Relaxed structures: P42/mnm CoGa3(100) on Amm2 BaTiO3(100)

2 cells of CoGa3(100) on 5 of BaTiO3(100), with [01-1] along [031]; the film is strained by +2.9% and −0.1% in the plane and −0.7% along its normal. The learned potential PET-MAD placed the film on the substrate, for up to three pairs of terminations. DFT then relaxed up to 6 Å on each side of the interface, with the rest of the substrate held and the rest of the film rigid, and the same atoms of each slab alone.

The interface (25 Ba, 16 Co, 48 Ga, 75 O and 25 Ti atoms), relaxed in r2SCAN+rVV10:
189
Lattice="-8.0162 4.0134 0 -4.0345 -8.0268 0 0 0 44.8" pbc="T T F"
O -5.98 -5.962 6.91
O -9.983 -1.949 6.91
O -5.97 -1.949 6.91
O -1.956 -1.949 6.91
O -5.959 2.065 6.91
Ba -8.033 -4.016 6.957
Ba -4.02 -4.016 6.957
Ba -8.022 -0.002 6.957
Ba -4.009 -0.002 6.957
Ba -8.012 4.011 6.957
Ti -6.064 -6.054 8.802
O -7.977 -5.98 8.816
O -3.964 -5.98 8.816
O -10.003 -3.945 8.816
O -5.99 -3.945 8.816
Ti -10.067 -2.04 8.802
O -7.966 -1.967 8.816
Ti -6.053 -2.04 8.802
O -3.953 -1.967 8.816
Ti -2.04 -2.04 8.802
O -9.992 0.068 8.816
O -5.979 0.068 8.816
O -1.966 0.068 8.816
O -7.956 2.046 8.816
Ti -6.043 1.973 8.802
O -5.981 -5.965 10.845
O -9.984 -1.951 10.845
O -5.971 -1.951 10.845
O -1.958 -1.951 10.845
O -5.96 2.062 10.845
Ba -12.045 -4.01 10.853
Ba -8.031 -4.01 10.853
Ba -4.018 -4.01 10.853
Ba -8.021 0.003 10.853
Ba -4.007 0.003 10.853
Ti -6.077 -6.061 12.815
O -7.961 -5.971 12.815
O -3.948 -5.971 12.815
O -9.995 -3.932 12.815
O -5.982 -3.932 12.815
Ti -10.08 -2.048 12.815
O -7.951 -1.958 12.815
Ti -6.067 -2.048 12.815
O -3.937 -1.958 12.815
Ti -2.054 -2.048 12.815
O -9.985 0.081 12.815
O -5.971 0.081 12.815
O -1.958 0.081 12.815
Ti -6.056 1.965 12.815
O -7.94 2.055 12.815
O -5.981 -5.965 14.8
Ba -12.045 -4.008 14.8
Ba -8.032 -4.008 14.8
Ba -4.019 -4.008 14.8
O -9.984 -1.952 14.8
O -5.97 -1.952 14.8
O -1.957 -1.952 14.8
Ba -8.022 0.005 14.8
Ba -4.008 0.005 14.8
O -5.96 2.062 14.8
Ti -6.077 -6.061 16.786
O -7.961 -5.971 16.786
O -3.948 -5.971 16.786
O -9.995 -3.932 16.786
O -5.982 -3.932 16.786
Ti -10.08 -2.048 16.786
O -7.951 -1.958 16.786
Ti -6.067 -2.048 16.786
O -3.937 -1.958 16.786
Ti -2.054 -2.048 16.786
O -9.985 0.081 16.786
O -5.971 0.081 16.786
O -1.958 0.081 16.786
Ti -6.056 1.965 16.786
O -7.94 2.055 16.786
O -5.981 -5.965 18.772
Ba -12.045 -4.008 18.772
Ba -8.032 -4.008 18.772
Ba -4.019 -4.008 18.772
O -9.984 -1.952 18.772
O -5.97 -1.952 18.772
O -1.957 -1.952 18.772
Ba -8.022 0.005 18.772
Ba -4.008 0.005 18.772
O -5.96 2.062 18.772
Ti -6.065 -6.027 20.737
Ti -10.061 -2.021 20.736
Ti -6.027 -2.022 20.713
Ti -2.037 -2.01 20.737
Ti -6.028 2.009 20.725
O -7.971 -5.964 20.77
O -3.95 -5.98 20.782
O -9.988 -3.947 20.766
O -5.973 -3.942 20.774
O -7.943 -1.966 20.78
O -3.955 -1.959 20.758
O -9.988 0.056 20.766
O -5.968 0.07 20.781
O -1.968 0.07 20.776
O -7.952 2.055 20.768
Ba -12.033 -3.998 22.729
Ba -3.971 -4.008 22.729
Ba -8.014 0.022 22.677
O -6.011 -5.965 22.778
Ba -8.004 -3.959 22.764
O -9.983 -1.969 22.808
O -5.935 -1.978 22.793
O -2.007 -1.976 22.758
Ba -4 0.041 22.75
O -5.958 2.099 22.753
Ti -5.968 2.073 24.65
Ti -5.966 -6.061 24.682
O -4.002 -5.965 24.708
O -10.02 -3.944 24.728
Ti -5.902 -2.073 24.666
Ti -10.12 -2.029 24.734
Ti -2.004 -1.976 24.685
O -1.986 0.065 24.713
O -8.002 2.014 24.702
O -8.003 -5.956 24.762
O -5.962 -3.964 24.799
O -4.004 -1.895 24.773
O -7.928 -1.799 24.802
O -10.003 0.058 24.83
O -6.085 0.12 24.786
Ga -7.575 -0.306 25.944
Ga -8.111 -5.39 26.707
Ga -5.132 -4.151 26.711
Co -10.075 -4.116 26.659
Co -4.013 -2.07 26.724
Ga -1.995 -0.227 26.782
Ga -7.85 2.342 26.755
Ga -2.314 -3.752 26.862
Ga -3.922 -6.815 27.417
Ga -9.055 -2.252 27.728
Co -6.166 -5.961 27.809
Ga -6.128 -1.344 27.826
Co -8.271 0.148 28.008
Ga -3.88 -0.092 28.287
Ga -10.035 -4.873 28.811
Ga -6.855 -3.851 28.876
Ga -3.867 -2.786 28.916
Ga -8.955 2.124 29.115
Ga -4.662 -5.603 29.717
Ga -6.576 0.473 29.693
Co -7.646 -1.793 29.756
Ga -9.707 -0.489 29.815
Co -1.698 0.218 29.811
Ga -7.596 -6.217 29.891
Ga -8.806 -3.459 30.944
Co -3.656 -3.826 30.955
Ga -5.745 -2.442 31.006
Ga -2.806 -1.44 31.022
Co -5.642 2.256 30.955
Ga -7.701 3.667 30.951
Ga -5.965 -6.869 31.92
Ga -2.949 -5.862 31.916
Ga -7.956 -0.849 31.92
Ga -4.94 0.158 31.916
Ga -8.206 -5.325 32.843
Ga -5.106 -4.279 32.826
Co -10.284 -3.915 32.833
Ga -2.18 -3.318 32.843
Co -4.258 -1.909 32.833
Ga -7.097 1.741 32.826
Co -6.271 -5.937 34.035
Ga -9.116 -2.251 34.047
Ga -3.091 -0.244 34.047
Co -8.261 0.083 34.035
Ga -4.196 -7.296 34.052
Ga -6.187 -1.276 34.052
Ga -9.961 -4.915 34.9
Ga -3.936 -2.908 34.9
Ga -6.942 -3.892 34.992
Ga -8.933 2.128 34.992
Co -7.634 -1.835 35.856
Co -1.608 0.171 35.856
Ga -4.893 -5.535 36.097
Ga -9.606 -0.417 36.096
Ga -6.884 0.485 36.097
Ga -3.58 1.59 36.096
Co -3.669 -3.705 36.964
Co -5.66 2.315 36.964
Ga -8.891 -3.451 37.096
Ga -5.66 -2.377 37.102
Ga -2.865 -1.444 37.096
Ga -7.651 3.643 37.102
Ga -2.984 -5.746 37.938
Ga -4.975 0.274 37.938

The strained slab of P42/mnm CoGa3(100) alone (16 Co and 48 Ga atoms), relaxed in r2SCAN+rVV10:
64
Lattice="-8.0162 4.0134 0 -4.0345 -8.0268 0 0 0 25.6" pbc="T T F"
Ga -7.742 -0.66 6.482
Ga -1.915 -1.43 6.803
Ga -7.393 2.064 7.597
Ga -8.191 -5.156 7.769
Ga -5.178 -4.155 7.793
Co -4.012 -2.142 7.843
Co -10.175 -4.022 7.862
Ga -2.296 -3.736 7.942
Ga -4.303 -7.18 8.598
Ga -6.09 -1.183 8.642
Ga -9.032 -2.168 8.679
Ga -3.191 0.005 8.668
Co -8.2 0.165 8.935
Co -6.302 -5.8 8.971
Ga -1.064 -1.714 9.744
Ga -10.122 -4.852 9.902
Ga -6.976 -3.747 9.919
Ga -3.939 -2.74 9.98
Ga -6.729 0.573 10.744
Ga -4.762 -5.449 10.777
Co -7.649 -1.71 10.8
Ga -9.653 -0.33 10.815
Co -1.622 0.312 10.838
Ga -3.688 1.627 10.801
Co -3.615 -3.769 12.017
Ga -8.842 -3.396 11.969
Ga -5.704 -2.341 12.006
Ga -2.74 -1.389 12.021
Co -5.625 2.269 12
Ga -7.723 3.652 12.009
Ga -5.954 -6.818 12.955
Ga -2.938 -5.811 12.951
Ga -7.945 -0.798 12.955
Ga -4.929 0.209 12.951
Ga -8.194 -5.274 13.877
Ga -5.095 -4.228 13.861
Co -10.272 -3.864 13.868
Ga -2.169 -3.267 13.877
Co -4.247 -1.858 13.868
Ga -7.085 1.792 13.861
Ga -4.185 -7.246 15.087
Co -6.259 -5.886 15.069
Ga -9.105 -2.2 15.082
Ga -6.176 -1.225 15.087
Ga -3.08 -0.193 15.082
Co -8.25 0.134 15.069
Ga -9.95 -4.864 15.935
Ga -3.924 -2.857 15.935
Ga -6.931 -3.841 16.026
Ga -8.922 2.179 16.026
Co -7.623 -1.784 16.891
Co -1.597 0.222 16.891
Ga -4.882 -5.484 17.132
Ga -9.594 -0.366 17.131
Ga -6.873 0.535 17.132
Ga -3.569 1.641 17.131
Co -3.658 -3.654 17.998
Co -5.649 2.366 17.998
Ga -8.879 -3.4 18.131
Ga -5.649 -2.326 18.137
Ga -2.854 -1.394 18.131
Ga -7.64 3.694 18.137
Ga -2.973 -5.695 18.973
Ga -4.964 0.325 18.973

The interface (25 Ba, 16 Co, 48 Ga, 75 O and 25 Ti atoms), relaxed in r2SCAN+rVV10:
189
Lattice="-8.0162 4.0134 0 -4.0345 -8.0268 0 0 0 44.8" pbc="T T F"
O -5.98 -5.962 6.77
Ba -8.033 -4.016 6.817
Ba -4.02 -4.016 6.817
O -9.983 -1.949 6.77
O -5.97 -1.949 6.77
O -1.956 -1.949 6.77
Ba -8.022 -0.002 6.817
Ba -4.009 -0.002 6.817
O -5.959 2.065 6.77
Ba -8.012 4.011 6.817
Ti -6.064 -6.054 8.662
O -7.977 -5.98 8.676
O -3.964 -5.98 8.676
O -10.003 -3.945 8.676
O -5.99 -3.945 8.676
Ti -10.067 -2.04 8.662
O -7.966 -1.967 8.676
Ti -6.053 -2.04 8.662
O -3.953 -1.967 8.676
Ti -2.04 -2.04 8.662
O -9.992 0.068 8.676
O -5.979 0.068 8.676
O -1.966 0.068 8.676
O -7.956 2.046 8.676
Ti -6.043 1.973 8.662
O -5.981 -5.965 10.705
Ba -12.045 -4.01 10.713
Ba -8.031 -4.01 10.713
Ba -4.018 -4.01 10.713
O -9.984 -1.951 10.705
O -5.971 -1.951 10.705
O -1.958 -1.951 10.705
Ba -8.021 0.003 10.713
Ba -4.007 0.003 10.713
O -5.96 2.062 10.705
Ti -6.077 -6.061 12.675
O -7.961 -5.971 12.675
O -3.948 -5.971 12.675
O -9.995 -3.932 12.675
O -5.982 -3.932 12.675
Ti -10.08 -2.048 12.675
O -7.951 -1.958 12.675
Ti -6.067 -2.048 12.675
O -3.937 -1.958 12.675
Ti -2.054 -2.048 12.675
O -9.985 0.081 12.675
O -5.971 0.081 12.675
O -1.958 0.081 12.675
Ti -6.056 1.965 12.675
O -7.94 2.055 12.675
O -5.981 -5.965 14.661
Ba -12.045 -4.008 14.661
Ba -8.032 -4.008 14.661
Ba -4.019 -4.008 14.661
O -9.984 -1.952 14.661
O -5.97 -1.952 14.661
O -1.957 -1.952 14.661
Ba -8.022 0.005 14.661
Ba -4.008 0.005 14.661
O -5.96 2.062 14.661
Ti -6.077 -6.061 16.646
O -7.961 -5.971 16.646
O -3.948 -5.971 16.646
O -9.995 -3.932 16.646
O -5.982 -3.932 16.646
Ti -10.08 -2.048 16.646
O -7.951 -1.958 16.646
Ti -6.067 -2.048 16.646
O -3.937 -1.958 16.646
Ti -2.054 -2.048 16.646
O -9.985 0.081 16.646
O -5.971 0.081 16.646
O -1.958 0.081 16.646
Ti -6.056 1.965 16.646
O -7.94 2.055 16.646
O -5.981 -5.965 18.632
Ba -12.045 -4.008 18.632
Ba -8.032 -4.008 18.632
Ba -4.019 -4.008 18.632
O -9.984 -1.952 18.632
O -5.97 -1.952 18.632
O -1.957 -1.952 18.632
Ba -8.022 0.005 18.632
Ba -4.008 0.005 18.632
O -5.96 2.062 18.632
Ti -6.073 -6.061 20.601
O -7.955 -5.966 20.615
O -3.945 -5.96 20.631
O -9.982 -3.915 20.631
O -5.979 -3.922 20.626
Ti -2.05 -2.051 20.572
Ti -10.085 -2.036 20.595
Ti -6.076 -2.047 20.595
O -3.923 -1.952 20.619
O -7.944 -1.945 20.633
O -9.979 0.081 20.605
O -5.961 0.092 20.624
O -1.944 0.087 20.632
Ti -6.04 1.972 20.58
O -7.918 2.065 20.622
O -6.01 -5.961 22.626
Ba -11.97 -4.005 22.647
Ba -4.062 -3.982 22.637
O -5.961 -1.955 22.624
O -1.934 -2.001 22.579
O -10.008 -1.923 22.64
Ba -8.025 0.035 22.604
Ba -3.983 0.011 22.581
O -5.918 2.072 22.626
Ba -8.02 -3.986 22.671
Ti -2.052 -1.955 24.448
Ti -5.981 -6.135 24.539
Ti -10.126 -1.896 24.542
Ti -6.159 -1.907 24.537
O -1.926 0.014 24.505
O -5.953 0.052 24.532
Ti -5.914 1.876 24.507
O -7.954 -6.018 24.589
O -3.997 -5.932 24.554
O -3.915 -1.957 24.618
O -7.95 -1.903 24.561
O -9.932 0.07 24.571
O -9.934 -3.853 24.673
O -6.038 -3.892 24.681
O -7.857 2.1 24.654
Co -7.932 -5.858 26.526
Ga -6.829 -3.791 26.501
Ga -3.892 -2.558 26.54
Co -9.865 0.26 26.511
Ga -9.796 -4.255 26.592
Ga -8.44 2.264 26.564
Ga -7.775 -0.67 27.271
Ga -4.979 0.22 27.339
Ga -5.799 -6.798 27.404
Ga -2.989 -5.7 27.437
Co -5.817 -2.018 27.706
Co -11.74 -3.984 27.881
Ga -8.057 -5.232 28.696
Ga -5.086 -4.094 28.658
Ga -2.015 -3.107 28.656
Ga -6.943 1.961 28.739
Ga -7.279 -2.382 29.534
Ga -4.334 -1.456 29.539
Co -4.348 -6.097 29.594
Ga -10.302 -3.434 29.623
Ga -1.229 -0.39 29.584
Co -6.354 -0.116 29.605
Co -2.382 -2.083 30.734
Ga -8.325 0.503 30.746
Ga -6.303 -5.493 30.772
Ga -3.204 -4.43 30.785
Co -8.363 -4.093 30.752
Ga -5.192 1.548 30.821
Ga -4.059 -7.037 31.721
Ga -9.066 -2.024 31.717
Ga -6.05 -1.017 31.721
Ga -3.041 -0.017 31.717
Ga -6.911 -3.656 32.645
Ga -0.886 -1.649 32.645
Co -7.766 -5.988 32.668
Ga -9.809 -4.554 32.66
Ga -3.784 -2.548 32.66
Co -9.757 0.032 32.668
Co -11.773 -3.969 33.836
Co -5.747 -1.962 33.836
Ga -5.824 -6.614 33.873
Ga -2.921 -5.642 33.87
Ga -7.815 -0.594 33.873
Ga -4.912 0.378 33.87
Ga -8.074 -5.035 34.737
Ga -2.049 -3.029 34.737
Ga -5.072 -4.019 34.798
Ga -7.063 2.002 34.798
Co -4.385 -6.072 35.707
Co -6.376 -0.052 35.707
Ga -10.387 -3.485 35.842
Ga -7.151 -2.412 35.826
Ga -4.362 -1.478 35.842
Ga -1.126 -0.406 35.826
Co -8.357 -4.178 36.778
Co -2.331 -2.172 36.778
Ga -6.39 -5.481 36.962
Ga -3.135 -4.4 36.953
Ga -8.381 0.539 36.962
Ga -5.126 1.621 36.953
Ga -9 -2.18 37.851
Ga -2.975 -0.173 37.851
Ga -4.129 -6.946 38.09
Ga -6.12 -0.926 38.09

The strained slab of P42/mnm CoGa3(100) alone (16 Co and 48 Ga atoms), relaxed in r2SCAN+rVV10:
64
Lattice="-8.0162 4.0134 0 -4.0345 -8.0268 0 0 0 25.6" pbc="T T F"
Ga -9.857 -4.682 7.045
Ga -3.831 -2.675 7.045
Co -7.829 -5.786 7.12
Ga -6.86 -3.688 7.053
Co -9.819 0.234 7.119
Ga -8.851 2.332 7.054
Ga -5.745 -6.707 7.819
Ga -2.92 -5.768 7.818
Ga -7.736 -0.688 7.818
Ga -4.911 0.253 7.819
Co -11.755 -4.029 8.198
Co -5.729 -2.023 8.198
Ga -8.03 -5.194 9.234
Ga -5.029 -4.11 9.159
Ga -2.004 -3.188 9.234
Ga -7.02 1.91 9.159
Co -4.357 -6.149 10.039
Ga -10.315 -3.447 10.02
Ga -7.223 -2.414 10.025
Ga -4.29 -1.44 10.02
Ga -1.197 -0.408 10.025
Co -6.347 -0.129 10.039
Co -8.386 -4.085 11.236
Co -2.361 -2.079 11.236
Ga -6.282 -5.507 11.262
Ga -3.229 -4.47 11.282
Ga -8.272 0.513 11.262
Ga -5.219 1.55 11.281
Ga -4.058 -7.044 12.182
Ga -9.065 -2.031 12.178
Ga -6.049 -1.024 12.182
Ga -3.04 -0.024 12.178
Co -7.765 -5.995 13.128
Ga -9.808 -4.561 13.121
Ga -6.91 -3.663 13.106
Ga -3.783 -2.555 13.121
Ga -0.885 -1.656 13.106
Co -9.756 0.025 13.128
Ga -5.823 -6.621 14.333
Ga -2.92 -5.649 14.331
Co -11.772 -3.975 14.297
Co -5.746 -1.969 14.297
Ga -7.814 -0.601 14.333
Ga -4.911 0.371 14.331
Ga -8.073 -5.042 15.198
Ga -2.048 -3.035 15.198
Ga -5.071 -4.025 15.259
Ga -7.062 1.995 15.259
Co -4.384 -6.079 16.168
Co -6.375 -0.059 16.168
Ga -10.386 -3.492 16.302
Ga -7.15 -2.419 16.287
Ga -4.36 -1.485 16.302
Ga -1.125 -0.412 16.287
Co -8.355 -4.185 17.239
Co -2.33 -2.178 17.239
Ga -6.389 -5.488 17.423
Ga -3.134 -4.406 17.413
Ga -8.38 0.532 17.423
Ga -5.125 1.614 17.413
Ga -8.999 -2.187 18.312
Ga -2.974 -0.18 18.312
Ga -4.128 -6.952 18.55
Ga -6.119 -0.932 18.55

The interface (25 Ba, 16 Co, 48 Ga, 75 O and 25 Ti atoms), relaxed in r2SCAN+rVV10:
189
Lattice="-8.0162 4.0134 0 -4.0345 -8.0268 0 0 0 44.8" pbc="T T F"
O -5.98 -5.962 6.798
Ba -8.033 -4.016 6.846
Ba -4.02 -4.016 6.846
O -9.983 -1.949 6.798
O -5.97 -1.949 6.798
O -1.956 -1.949 6.798
Ba -8.022 -0.002 6.846
Ba -4.009 -0.002 6.846
O -5.959 2.065 6.798
Ba -8.012 4.011 6.846
Ti -6.064 -6.054 8.69
O -7.977 -5.98 8.705
O -3.964 -5.98 8.705
O -10.003 -3.945 8.705
O -5.99 -3.945 8.705
Ti -10.067 -2.04 8.69
O -7.966 -1.967 8.705
Ti -6.053 -2.04 8.69
O -3.953 -1.967 8.705
Ti -2.04 -2.04 8.69
O -9.992 0.068 8.705
O -5.979 0.068 8.705
O -1.966 0.068 8.705
O -7.956 2.046 8.705
Ti -6.043 1.973 8.69
O -5.981 -5.965 10.733
Ba -12.045 -4.01 10.742
Ba -8.031 -4.01 10.742
Ba -4.018 -4.01 10.742
O -9.984 -1.951 10.733
O -5.971 -1.951 10.733
O -1.958 -1.951 10.733
Ba -8.021 0.003 10.742
Ba -4.007 0.003 10.742
O -5.96 2.062 10.733
Ti -6.077 -6.061 12.703
O -7.961 -5.971 12.703
O -3.948 -5.971 12.703
O -9.995 -3.932 12.703
O -5.982 -3.932 12.703
Ti -10.08 -2.048 12.703
O -7.951 -1.958 12.703
Ti -6.067 -2.048 12.703
O -3.937 -1.958 12.703
Ti -2.054 -2.048 12.703
O -9.985 0.081 12.703
O -5.971 0.081 12.703
O -1.958 0.081 12.703
Ti -6.056 1.965 12.703
O -7.94 2.055 12.703
O -5.981 -5.965 14.689
Ba -12.045 -4.008 14.689
Ba -8.032 -4.008 14.689
Ba -4.019 -4.008 14.689
O -9.984 -1.952 14.689
O -5.97 -1.952 14.689
O -1.957 -1.952 14.689
Ba -8.022 0.005 14.689
Ba -4.008 0.005 14.689
O -5.96 2.062 14.689
Ti -6.077 -6.061 16.675
O -7.961 -5.971 16.675
O -3.948 -5.971 16.675
O -9.995 -3.932 16.675
O -5.982 -3.932 16.675
Ti -10.08 -2.048 16.675
O -7.951 -1.958 16.675
Ti -6.067 -2.048 16.675
O -3.937 -1.958 16.675
Ti -2.054 -2.048 16.675
O -9.985 0.081 16.675
O -5.971 0.081 16.675
O -1.958 0.081 16.675
Ti -6.056 1.965 16.675
O -7.94 2.055 16.675
O -5.981 -5.965 18.661
Ba -12.045 -4.008 18.661
Ba -8.032 -4.008 18.661
Ba -4.019 -4.008 18.661
O -9.984 -1.952 18.661
O -5.97 -1.952 18.661
O -1.957 -1.952 18.661
Ba -8.022 0.005 18.661
Ba -4.008 0.005 18.661
O -5.96 2.062 18.661
Ti -6.048 -6.035 20.61
O -3.946 -5.963 20.647
Ti -10.056 -2.03 20.576
Ti -6.024 -2.02 20.592
O -5.963 0.087 20.643
Ti -6.043 1.989 20.614
O -7.961 -5.954 20.666
O -10 -3.934 20.669
O -5.969 -3.92 20.652
O -3.935 -1.957 20.668
Ti -2.009 -2.044 20.657
O -7.966 -1.949 20.653
O -9.977 0.068 20.675
O -1.955 0.099 20.678
O -7.952 2.062 20.657
Ba -8.001 -3.955 22.58
Ba -3.967 -4.018 22.632
O -5.977 -1.912 22.609
Ba -3.944 0.05 22.614
Ba -4.083 -7.996 22.687
O -5.957 -5.914 22.681
O -10.042 -1.959 22.68
O -1.917 -1.968 22.697
Ba -7.95 0.02 22.67
O -6.009 2.009 22.682
O -8.056 -5.903 24.517
O -10.074 -3.978 24.546
Ti -9.959 -2.01 24.491
Ti -5.672 -1.955 24.451
O -3.904 -2 24.533
Ti -6.246 -5.976 24.574
O -9.959 0.002 24.624
Ti -6.034 2.204 24.554
O -6.094 -3.839 24.718
Ti -1.859 -2.184 24.686
O -8.117 -2.06 24.663
O -2.071 0.14 24.712
O -7.968 2.023 24.701
O -3.959 -5.977 24.827
O -5.952 -0.002 24.814
Ga -7.319 -3.104 26.147
Ga -4.297 -6.055 26.622
Ga -2.81 0.024 26.562
Ga -6.224 -0.636 26.659
Ga -6.669 -5.577 27.504
Ga -5.321 1.922 27.545
Ga -8.392 1.029 27.643
Co -2.325 -1.881 27.737
Co -8.431 -4.004 27.848
Ga -3.298 -3.892 27.773
Ga -10.378 -3.074 28.595
Ga -4.385 -1.192 28.727
Co -4.374 -5.737 28.829
Ga -1.111 -0.138 28.772
Co -6.51 0.217 28.77
Ga -7.528 -2.117 28.874
Ga -5.269 -3.748 29.737
Ga -8.099 -4.901 29.839
Ga -6.971 2.364 29.766
Ga -2.1 -2.633 29.888
Ga -5.844 -6.339 30.679
Ga -2.897 -5.372 30.68
Co -11.807 -3.656 30.723
Co -5.851 -1.682 30.686
Ga -7.829 -0.192 30.747
Ga -4.938 0.595 30.668
Co -7.8 -5.751 31.926
Ga -9.88 -4.316 31.922
Ga -6.935 -3.378 31.935
Ga -3.917 -2.347 31.934
Co -9.805 0.324 31.913
Ga -0.886 -1.331 31.953
Ga -9.111 -1.759 32.85
Ga -3.086 0.247 32.85
Ga -4.111 -6.779 32.854
Ga -6.102 -0.759 32.854
Ga -6.349 -5.243 33.782
Ga -3.251 -4.198 33.764
Co -8.432 -3.818 33.769
Co -2.406 -1.811 33.769
Ga -8.339 0.777 33.782
Ga -5.242 1.822 33.764
Co -4.411 -5.864 34.963
Ga -10.359 -3.154 34.997
Ga -7.283 -2.129 34.991
Ga -4.334 -1.147 34.997
Ga -1.258 -0.122 34.991
Co -6.402 0.156 34.963
Ga -8.108 -4.83 35.814
Ga -2.082 -2.823 35.814
Ga -5.075 -3.843 35.906
Ga -7.065 2.177 35.906
Co -11.808 -3.742 36.802
Co -5.783 -1.735 36.802
Ga -5.815 -6.456 37.212
Ga -2.938 -5.498 37.217
Ga -7.806 -0.436 37.212
Ga -4.929 0.522 37.217
Co -7.883 -5.497 37.879
Co -1.857 -3.491 37.879
Ga -9.906 -4.386 37.991
Ga -6.926 -3.391 37.981
Ga -3.881 -2.379 37.991
Ga -0.901 -1.384 37.981

The strained slab of P42/mnm CoGa3(100) alone (16 Co and 48 Ga atoms), relaxed in r2SCAN+rVV10:
64
Lattice="-8.0162 4.0134 0 -4.0345 -8.0268 0 0 0 25.6" pbc="T T F"
Ga -4.193 -2.322 6.914
Ga -6.6 -3.046 7.025
Ga -5.947 -0.383 7.364
Ga -3.185 0.145 7.441
Ga -6.336 -5.489 8.293
Ga -5.144 2.061 8.259
Co -2.354 -1.932 8.397
Ga -8.296 1.074 8.37
Ga -3.158 -4.175 8.467
Co -8.189 -3.88 8.473
Ga -10.282 -2.954 9.034
Ga -1.018 -0.04 9.189
Ga -7.312 -1.911 9.413
Co -4.328 -5.795 9.579
Ga -4.346 -1.176 9.586
Co -6.391 0.394 9.587
Ga -5.274 -3.708 10.34
Ga -8.06 -4.688 10.537
Ga -2.052 -2.608 10.549
Ga -7.003 2.437 10.521
Ga -5.823 -6.334 11.381
Ga -2.89 -5.322 11.393
Co -11.779 -3.605 11.448
Ga -7.819 -0.233 11.41
Ga -4.9 0.718 11.423
Co -5.768 -1.62 11.462
Co -7.741 -5.654 12.629
Ga -9.812 -4.213 12.605
Ga -6.877 -3.305 12.648
Ga -3.833 -2.271 12.626
Ga -0.9 -1.266 12.627
Co -9.766 0.37 12.615
Ga -4.061 -6.708 13.571
Ga -9.062 -1.688 13.567
Ga -6.052 -0.688 13.571
Ga -3.036 0.319 13.567
Ga -6.299 -5.172 14.499
Ga -3.202 -4.127 14.481
Co -8.382 -3.747 14.486
Co -2.357 -1.74 14.486
Ga -8.29 0.848 14.499
Ga -5.192 1.894 14.481
Co -4.362 -5.793 15.68
Ga -10.31 -3.083 15.713
Ga -7.233 -2.058 15.708
Ga -4.284 -1.076 15.713
Ga -1.208 -0.051 15.708
Co -6.353 0.227 15.68
Ga -8.058 -4.758 16.531
Ga -2.033 -2.752 16.531
Ga -5.025 -3.772 16.623
Ga -7.016 2.248 16.623
Co -11.758 -3.671 17.518
Co -5.733 -1.664 17.518
Ga -5.765 -6.385 17.929
Ga -2.888 -5.427 17.933
Ga -7.756 -0.365 17.929
Ga -4.879 0.593 17.933
Co -7.833 -5.426 18.596
Co -1.808 -3.42 18.596
Ga -9.856 -4.314 18.708
Ga -6.876 -3.319 18.698
Ga -3.831 -2.308 18.708
Ga -0.851 -1.313 18.698
